Relaxed surfaces of MnGa7Ni8 (Pmmm)

Miller indices refer to the conventional cell with roughly a = 4.1 Å, b = 8.1 Å, c = 5.8 Å. A slab's termination, or an adsorbate's site, needn't be the most stable one. Unless it was free, the lattice is the bulk crystal's, which may come from another functional.

A (010) slab (14 Ga, 2 Mn and 16 Ni atoms, net moment 0.4 μB), relaxed in r2SCAN with the first 16 atoms held:
32
Lattice="4.0608 0 0 0 5.7926 0 0 0 28.5649" pbc="T T F"
Ga 2.03 2.896 5.717
Ga 2.03 0 5.983
Ni 0 1.511 6.026
Ni 0 4.281 6.026
Mn 0 0 7.954
Ni 2.03 1.519 8
Ga 0 2.896 7.988
Ni 2.03 4.273 8
Ga 2.03 0 9.922
Ni 0 1.464 10.048
Ga 2.03 2.896 10.031
Ni 0 4.329 10.048
Ga 0 0 12.038
Ni 2.03 1.411 12.038
Ga 0 2.896 12.038
Ni 2.03 4.381 12.038
Ni 0 1.463 14.029
Ni 0 4.329 14.029
Ga 2.03 2.896 14.05
Ga 2.03 0 14.159
Mn 0 0 16.106
Ni 2.03 1.516 16.13
Ga 0 2.896 16.097
Ni 2.03 4.277 16.13
Ga 2.03 0 18.081
Ni 0 1.471 18.147
Ni 0 4.321 18.147
Ga 2.03 2.896 18.18
Ni 2.03 1.422 20.059
Ni 2.03 4.371 20.059
Ga 0 0 20.313
Ga 0 2.896 20.342

A (010) slab with H added as an adsorbate (28 Ga, 1 H, 4 Mn and 32 Ni atoms, net moment 1 μB), relaxed in r2SCAN with the first 32 atoms held:
65
Lattice="4.0608 5.7926 0 -4.0608 5.7926 0 0 0 28.5649" pbc="T T F"
Ga 0 2.896 5.728
Ga 0 8.689 5.728
Ga 0 0 5.755
Ga 0 5.793 5.755
Ni -2.03 4.371 6.015
Ni 2.03 4.371 6.015
Ni -2.03 7.215 6.015
Ni 2.03 7.215 6.015
Ni 0 1.467 7.914
Ga -2.03 2.896 7.896
Ga 2.03 2.896 7.896
Ni 0 4.326 7.914
Ni 0 7.26 7.914
Ni 0 10.118 7.914
Ga -2.03 5.793 7.998
Ga 2.03 5.793 7.998
Mn 0 0 9.959
Ga 0 2.896 9.959
Ni -2.03 4.271 9.959
Ni 2.03 4.271 9.959
Mn 0 5.793 9.959
Ni -2.03 7.315 9.959
Ni 2.03 7.315 9.959
Ga 0 8.689 9.959
Ga -2.03 5.793 11.912
Ga 2.03 5.793 11.912
Ni 0 1.464 12.038
Ga -2.03 2.896 12.02
Ga 2.03 2.896 12.02
Ni 0 4.329 12.038
Ni 0 7.256 12.038
Ni 0 10.122 12.038
Ga -0.009 2.896 14.028
Ni -2.038 4.382 14.039
Ni 2.018 4.384 14.031
Ga -0.01 5.799 14.024
Ga 4.051 5.786 14.024
Ni -2.043 7.201 14.031
Ni 2.023 7.203 14.039
Ga -0.009 8.689 14.035
Ni -0.018 1.445 16.014
Ga 2.01 2.896 16.02
Ni -0.018 4.348 16.014
Ni -0.019 7.248 16.041
Ga 2.015 8.689 16.028
Ni -0.019 10.13 16.041
Ga -2.048 5.793 16.154
Ga 2.013 5.793 16.154
Ga -0.023 2.896 18.039
Ni -2.051 4.268 18.087
Ni 2.01 4.261 18.078
Mn -0.022 5.775 18.124
Mn 4.039 5.81 18.124
Ni -2.051 7.325 18.078
Ni 2.009 7.318 18.087
Ga -0.017 8.689 18.08
Ni -0.05 1.581 20.073
Ni -0.05 4.211 20.073
Ga -2.062 5.797 20.089
Ga 1.999 5.788 20.089
Ni -0.029 7.252 20.053
Ni -0.029 10.126 20.053
Ga -1.958 8.689 20.288
Ga 1.914 8.689 20.304
H 0.255 2.896 21.054

A (010) slab with Cl added as an adsorbate (1 Cl, 28 Ga, 4 Mn and 32 Ni atoms, net moment 0.5 μB), relaxed in r2SCAN with the first 32 atoms held:
65
Lattice="4.0608 5.7926 0 -4.0608 5.7926 0 0 0 28.5649" pbc="T T F"
Ga -2.03 2.896 5.717
Ga 2.03 2.896 5.717
Ni 0 1.511 6.026
Ni 0 4.281 6.026
Ga -2.03 5.793 5.983
Ga 2.03 5.793 5.983
Ni 0 7.304 6.026
Ni 0 10.074 6.026
Mn 0 0 7.954
Ga 0 2.896 7.988
Ni -2.03 4.273 8
Ni 2.03 4.273 8
Mn 0 5.793 7.954
Ni -2.03 7.312 8
Ni 2.03 7.312 8
Ga 0 8.689 7.988
Ga -2.03 5.793 9.922
Ga 2.03 5.793 9.922
Ni 0 1.464 10.048
Ga -2.03 2.896 10.031
Ga 2.03 2.896 10.031
Ni 0 4.329 10.048
Ni 0 7.256 10.048
Ni 0 10.122 10.048
Ga 0 0 12.038
Ga 0 2.896 12.038
Ni -2.03 4.381 12.038
Ni 2.03 4.381 12.038
Ga 0 5.793 12.038
Ni -2.03 7.204 12.038
Ni 2.03 7.204 12.038
Ga 0 8.689 12.038
Ni -0.009 1.464 14.022
Ni -0.009 4.329 14.022
Ni -0.009 7.251 14.029
Ga 2.022 8.689 14.049
Ni -0.009 10.126 14.029
Ga 2.024 2.896 14.052
Ga -2.039 5.794 14.156
Ga 2.022 5.792 14.156
Ga -0.012 2.896 16.102
Ni -2.047 4.272 16.116
Ni 2.018 4.278 16.119
Mn -0.01 5.781 16.118
Mn 4.051 5.804 16.118
Ni -2.043 7.307 16.119
Ni 2.013 7.313 16.116
Ga -0.01 8.689 16.095
Ga -2.023 5.762 18.071
Ga 2.037 5.823 18.071
Ga -2.002 8.689 18.137
Ni 0.011 1.498 18.202
Ga -2.021 2.896 18.169
Ni 0.011 4.294 18.202
Ni 0.011 7.255 18.164
Ni 0.011 10.123 18.164
Ni 2.05 4.442 20.031
Ni -2.011 7.143 20.031
Ni -2.098 4.345 20.093
Ni 1.963 7.24 20.093
Ga -0.139 8.689 20.245
Ga -0.001 0.006 20.285
Ga 0.232 2.896 20.306
Ga -0.001 5.786 20.285
Cl -1.495 2.896 21.969

A (010) slab with Cl added as an adsorbate (1 Cl, 28 Ga, 4 Mn and 32 Ni atoms, net moment 0.7 μB), relaxed in r2SCAN with the first 32 atoms held:
65
Lattice="4.0608 5.7926 0 -4.0608 5.7926 0 0 0 28.5649" pbc="T T F"
Ga -2.03 2.896 5.717
Ga 2.03 2.896 5.717
Ni 0 1.511 6.026
Ni 0 4.281 6.026
Ga -2.03 5.793 5.983
Ga 2.03 5.793 5.983
Ni 0 7.304 6.026
Ni 0 10.074 6.026
Mn 0 0 7.954
Ga 0 2.896 7.988
Ni -2.03 4.273 8
Ni 2.03 4.273 8
Mn 0 5.793 7.954
Ni -2.03 7.312 8
Ni 2.03 7.312 8
Ga 0 8.689 7.988
Ga -2.03 5.793 9.922
Ga 2.03 5.793 9.922
Ni 0 1.464 10.048
Ga -2.03 2.896 10.031
Ga 2.03 2.896 10.031
Ni 0 4.329 10.048
Ni 0 7.256 10.048
Ni 0 10.122 10.048
Ga 0 0 12.038
Ga 0 2.896 12.038
Ni -2.03 4.381 12.038
Ni 2.03 4.381 12.038
Ga 0 5.793 12.038
Ni -2.03 7.204 12.038
Ni 2.03 7.204 12.038
Ga 0 8.689 12.038
Ni 0 1.463 14.024
Ni 0 4.331 14.024
Ni 0 7.255 14.024
Ni 0 10.123 14.024
Ga -2.03 2.897 14.053
Ga 2.03 2.896 14.053
Ga -2.03 5.795 14.158
Ga 2.03 5.791 14.158
Mn 0 0.001 16.115
Ga 0 2.897 16.097
Ni -2.03 4.284 16.12
Ni 2.03 4.272 16.126
Mn 0 5.794 16.115
Ni -2.03 7.314 16.126
Ni 2.03 7.304 16.119
Ga 0 8.69 16.097
Ga -2.03 2.897 18.129
Ga -2.03 5.808 18.083
Ga 2.03 5.779 18.082
Ni 0.003 1.477 18.177
Ga 2.03 2.897 18.185
Ni 0.003 4.318 18.177
Ni -0.003 7.27 18.177
Ni -0.003 10.111 18.177
Ni -2.03 4.392 20.048
Ni 2.03 7.194 20.048
Ni 2.03 4.388 20.083
Ni -2.03 7.2 20.085
Ga 0 0 20.296
Ga -0.134 2.896 20.263
Ga 0 5.793 20.296
Ga 0.134 8.689 20.263
Cl 2.03 2.9 21.986

A (010) slab with Cl added as an adsorbate (1 Cl, 28 Ga, 4 Mn and 32 Ni atoms, net moment 1 μB), relaxed in r2SCAN with the first 32 atoms held:
65
Lattice="4.0608 5.7926 0 -4.0608 5.7926 0 0 0 28.5649" pbc="T T F"
Ga 0 2.896 5.728
Ga 0 8.689 5.728
Ga 0 0 5.755
Ga 0 5.793 5.755
Ni -2.03 4.371 6.015
Ni 2.03 4.371 6.015
Ni -2.03 7.215 6.015
Ni 2.03 7.215 6.015
Ni 0 1.467 7.914
Ga -2.03 2.896 7.896
Ga 2.03 2.896 7.896
Ni 0 4.326 7.914
Ni 0 7.26 7.914
Ni 0 10.118 7.914
Ga -2.03 5.793 7.998
Ga 2.03 5.793 7.998
Mn 0 0 9.959
Ga 0 2.896 9.959
Ni -2.03 4.271 9.959
Ni 2.03 4.271 9.959
Mn 0 5.793 9.959
Ni -2.03 7.315 9.959
Ni 2.03 7.315 9.959
Ga 0 8.689 9.959
Ga -2.03 5.793 11.912
Ga 2.03 5.793 11.912
Ni 0 1.464 12.038
Ga -2.03 2.896 12.02
Ga 2.03 2.896 12.02
Ni 0 4.329 12.038
Ni 0 7.256 12.038
Ni 0 10.122 12.038
Ga 0.007 2.896 14.028
Ni -2.025 4.386 14.035
Ni 2.039 4.382 14.026
Ga -4.053 5.795 14.026
Ga 0.007 5.791 14.026
Ni -2.022 7.204 14.026
Ni 2.035 7.2 14.035
Ga 0.008 8.689 14.039
Ni 0.016 1.466 16.021
Ga -2.012 2.896 16.026
Ni 0.016 4.326 16.021
Ni 0.025 7.232 16.031
Ga -2.004 8.689 16.029
Ni 0.025 10.146 16.031
Ga -2.009 5.803 16.157
Ga 2.052 5.783 16.157
Ga 0.057 8.689 18.047
Ga 0.042 2.896 18.082
Ni -1.989 4.274 18.089
Ni 2.081 4.252 18.108
Mn -4.019 5.829 18.11
Mn 0.042 5.756 18.11
Ni -1.979 7.333 18.108
Ni 2.072 7.311 18.089
Ni 0.051 7.222 20.025
Ni 0.051 10.156 20.025
Ni -0.02 1.519 20.088
Ni -0.02 4.274 20.088
Ga -1.994 5.797 20.086
Ga 2.067 5.788 20.086
Ga 1.937 8.689 20.242
Ga -1.806 8.689 20.27
Cl 0.512 2.896 21.976
